Relaxed structures: Cmcm NaAlF4(010) on Fd-3m C(110)

1 cell of NaAlF4(010) on 2 of C(110), with [100] along [001]; the film is strained by −1.3% and −3.5% in the plane and +1.9% along its normal. The learned potential PET-MAD placed the film on the substrate, for up to three pairs of terminations. DFT then relaxed up to 6 Å on each side of the interface, with the rest of the substrate held and the rest of the film rigid, and the same atoms of each slab alone.

The interface (6 Al, 44 C, 24 F, 4 H and 6 Na atoms), relaxed in r2SCAN+rVV10:
84
Lattice="0 3.5588 0 -5.0329 0 0 0 0 50.4" pbc="T T F"
H -2.518 1.197 7.037
H -0.001 1.197 7.037
H -3.775 3.25 7.038
H -1.259 3.25 7.038
C -2.517 1.797 7.949
C 0 1.797 7.949
C -3.775 2.65 7.949
C -1.258 2.65 7.949
C -3.775 0.003 9.177
C -1.259 0.003 9.177
C -2.517 0.886 9.177
C 0 0.886 9.177
C -2.516 1.778 10.433
C 0 1.778 10.433
C -3.775 2.669 10.433
C -1.259 2.669 10.433
C -3.775 0 11.688
C -1.258 0 11.688
C -2.517 0.89 11.688
C 0 0.89 11.688
C -2.517 1.779 12.946
C 0 1.779 12.946
C -3.775 2.669 12.946
C -1.258 2.669 12.946
C -3.775 0 14.204
C -1.258 0 14.204
C -2.517 0.89 14.204
C 0 0.89 14.204
C -2.517 1.779 15.462
C 0 1.779 15.462
C -3.775 2.669 15.462
C -1.258 2.669 15.462
C -3.775 0 16.721
C -1.258 0 16.721
C -2.517 0.89 16.721
C 0 0.89 16.721
C -5.031 1.783 17.973
C -2.517 1.784 17.972
C -3.774 2.668 17.976
C -1.257 2.666 17.974
C -3.775 0.044 19.265
C -1.26 0.042 19.265
C -2.516 0.859 19.266
C -0.002 0.859 19.264
C -2.518 1.89 20.322
C 0 1.886 20.33
C -3.776 2.568 20.312
C -1.26 2.566 20.308
F -1.072 0.262 23.083
Na -4.816 2.04 23.135
F -3.549 0.262 23.239
Al -2.237 0.26 24.387
F -2.209 2.039 24.473
F -0.897 0.256 25.641
F -3.417 0.258 25.767
Al -4.735 0.255 27.002
F -4.752 2.035 26.951
F -3.519 0.254 28.282
F -0.934 0.254 28.278
Na -2.226 2.033 28.692
Na -4.743 0.253 30.248
F -3.45 2.034 30.665
F -1.004 2.031 30.66
Al -2.225 2.033 31.942
F -2.226 0.254 31.992
F -3.48 2.03 33.237
F -0.964 2.036 33.23
F -4.742 0.254 34.479
Al -4.741 2.033 34.525
F -3.519 2.033 35.806
F -0.934 2.033 35.802
Na -2.226 0.254 36.216
Na -4.743 2.033 37.772
F -3.45 0.254 38.188
F -1.004 0.252 38.184
Al -2.224 0.253 39.463
F -2.228 2.032 39.512
F -0.952 0.254 40.746
F -3.47 0.252 40.774
F -4.741 2.031 41.999
Al -4.743 0.252 42.076
F -3.517 0.252 43.326
F -0.963 0.252 43.297
Na -2.237 2.032 43.374

The strained slab of Cmcm NaAlF4(010) alone (6 Al, 24 F and 6 Na atoms), relaxed in r2SCAN+rVV10:
36
Lattice="0 3.5588 0 -5.0329 0 0 0 0 33.6" pbc="T T F"
Na -4.816 2.012 6.646
F -1.071 0.232 6.651
F -3.548 0.232 6.81
Al -2.233 0.232 7.961
F -2.206 2.012 8.041
F -0.895 0.232 9.214
F -3.411 0.233 9.341
F -4.748 2.012 10.524
Al -4.732 0.232 10.574
F -3.516 0.232 11.854
F -0.931 0.233 11.85
Na -2.223 2.012 12.264
Na -4.74 0.232 13.82
F -3.447 2.013 14.237
F -1.001 2.01 14.232
Al -2.222 2.012 15.514
F -2.223 0.233 15.564
F -3.477 2.009 16.809
F -0.96 2.014 16.802
F -4.739 0.233 18.051
Al -4.738 2.012 18.097
F -3.516 2.012 19.378
F -0.931 2.012 19.374
Na -2.223 0.233 19.788
Na -4.74 2.012 21.344
F -3.447 0.233 21.761
F -1.001 0.23 21.756
Al -2.221 0.232 23.035
F -2.225 2.011 23.084
F -3.466 0.231 24.346
F -0.949 0.233 24.318
Al -4.74 0.23 25.648
F -4.738 2.01 25.571
F -3.514 0.23 26.898
F -0.96 0.231 26.869
Na -2.234 2.011 26.946
